Relaxed surfaces of BiVO4 (I41/amd)

Miller indices refer to the conventional cell with roughly a = 7.3 Å, c = 6.6 Å. A slab's termination, or an adsorbate's site, needn't be the most stable one. Unless it was free, the lattice is the bulk crystal's, which may come from another functional.

A (100) slab with CO added as an adsorbate (4 Bi, 1 C, 17 O and 4 V atoms), relaxed in r2SCAN with the first 10 atoms held:
26
Lattice="6.4415 0 0 0 7.3031 0 0 0 20.8565" pbc="T T F"
O 0.196 1.83 6.108
O 6.251 5.479 6.111
O 4.538 0.492 7.424
V 5.624 1.828 7.396
O 4.542 3.164 7.426
O 1.903 4.146 7.432
V 0.82 5.481 7.401
O 1.904 6.82 7.432
Bi 2.334 1.825 7.472
Bi 4.112 5.482 7.469
O 0.392 1.806 8.713
O 6.05 5.504 8.722
O 2.837 1.849 9.638
O 3.612 5.446 9.645
O 5.096 0.483 10.949
Bi 0.875 1.847 10.898
O 5.148 3.152 10.909
O 1.298 4.132 10.929
Bi 5.559 5.461 10.885
V 4.035 1.831 10.96
V 2.409 5.456 10.972
O 1.34 6.795 10.968
O 3.023 1.881 12.253
O 3.421 5.412 12.263
C 0.597 2.431 14.013
O 0.89 2.68 15.068

A (100) slab with H2O added as an adsorbate (4 Bi, 2 H, 17 O and 4 V atoms), relaxed in r2SCAN with the first 10 atoms held:
27
Lattice="6.4415 0 0 0 7.3031 0 0 0 20.8565" pbc="T T F"
O 0.196 1.83 6.108
O 6.251 5.479 6.111
O 4.538 0.492 7.424
V 5.624 1.828 7.396
O 4.542 3.164 7.426
O 1.903 4.146 7.432
V 0.82 5.481 7.401
O 1.904 6.82 7.432
Bi 2.334 1.825 7.472
Bi 4.112 5.482 7.469
O 0.393 1.808 8.705
O 6.051 5.505 8.725
O 2.86 1.855 9.643
O 3.612 5.439 9.654
O 5.094 0.474 10.939
Bi 0.839 1.847 10.92
O 5.162 3.133 10.925
Bi 5.568 5.469 10.88
V 4.035 1.824 10.964
O 1.299 4.127 10.955
V 2.413 5.447 10.987
O 1.34 6.78 10.99
O 3.039 1.876 12.28
O 3.428 5.399 12.278
O 0.686 2.05 13.603
H 1.658 2.113 13.598
H 0.363 2.839 14.046

A (100) slab with H2O added as an adsorbate (4 Bi, 2 H, 17 O and 4 V atoms), relaxed in r2SCAN with the first 10 atoms held:
27
Lattice="6.4415 0 0 0 7.3031 0 0 0 20.8565" pbc="T T F"
O 0.196 1.83 6.108
O 6.251 5.479 6.111
O 4.538 0.492 7.424
V 5.624 1.828 7.396
O 4.542 3.164 7.426
O 1.903 4.146 7.432
V 0.82 5.481 7.401
O 1.904 6.82 7.432
Bi 2.334 1.825 7.472
Bi 4.112 5.482 7.469
O 0.394 1.83 8.705
O 6.052 5.483 8.726
O 2.862 1.818 9.642
O 3.61 5.464 9.654
O 5.123 0.467 10.915
Bi 0.84 1.819 10.916
O 5.138 3.126 10.946
Bi 5.566 5.485 10.88
V 4.036 1.804 10.963
O 1.326 4.116 10.97
V 2.41 5.451 10.986
O 1.311 6.774 10.974
O 3.044 1.803 12.282
O 3.424 5.45 12.278
O 0.681 1.935 13.603
H 1.652 1.995 13.609
H 0.356 2.709 14.071

A (100) slab (4 Bi, 16 O and 4 V atoms), relaxed in r2SCAN with the first 10 atoms held:
24
Lattice="6.4415 0 0 0 7.3031 0 0 0 20.8565" pbc="T T F"
O 0.196 1.83 6.108
O 6.251 5.479 6.111
O 4.538 0.492 7.424
V 5.624 1.828 7.396
O 4.542 3.164 7.426
O 1.903 4.146 7.432
V 0.82 5.481 7.401
O 1.904 6.82 7.432
Bi 2.334 1.825 7.472
Bi 4.112 5.482 7.469
O 0.392 1.827 8.718
O 6.049 5.482 8.72
O 2.829 1.824 9.639
O 3.615 5.476 9.637
O 5.123 0.482 10.924
Bi 0.886 1.828 10.886
O 5.124 3.154 10.935
O 1.322 4.132 10.924
Bi 5.556 5.485 10.887
O 1.314 6.804 10.926
V 4.038 1.82 10.961
V 2.404 5.471 10.957
O 3.411 5.476 12.248
O 3.027 1.818 12.251

A (100) slab with NH3 added as an adsorbate (4 Bi, 3 H, 1 N, 16 O and 4 V atoms), relaxed in r2SCAN with the first 10 atoms held:
28
Lattice="6.4415 0 0 0 7.3031 0 0 0 20.8565" pbc="T T F"
O 0.196 1.83 6.108
O 6.251 5.479 6.111
O 4.538 0.492 7.424
V 5.624 1.828 7.396
O 4.542 3.164 7.426
O 1.903 4.146 7.432
V 0.82 5.481 7.401
O 1.904 6.82 7.432
Bi 2.334 1.825 7.472
Bi 4.112 5.482 7.469
O 0.394 1.827 8.698
O 6.053 5.483 8.73
O 2.896 1.831 9.625
O 3.602 5.487 9.678
O 5.143 3.17 10.947
Bi 5.568 5.481 10.875
O 5.14 0.505 10.956
Bi 0.855 1.838 10.957
V 4.044 1.836 10.953
O 1.324 4.162 11.035
V 2.422 5.486 11.031
O 1.33 6.812 11.044
O 3.033 1.838 12.262
O 3.445 5.481 12.32
N 0.211 1.837 13.53
H 5.662 1.806 13.743
H 0.665 1.033 13.946
H 0.615 2.665 13.951
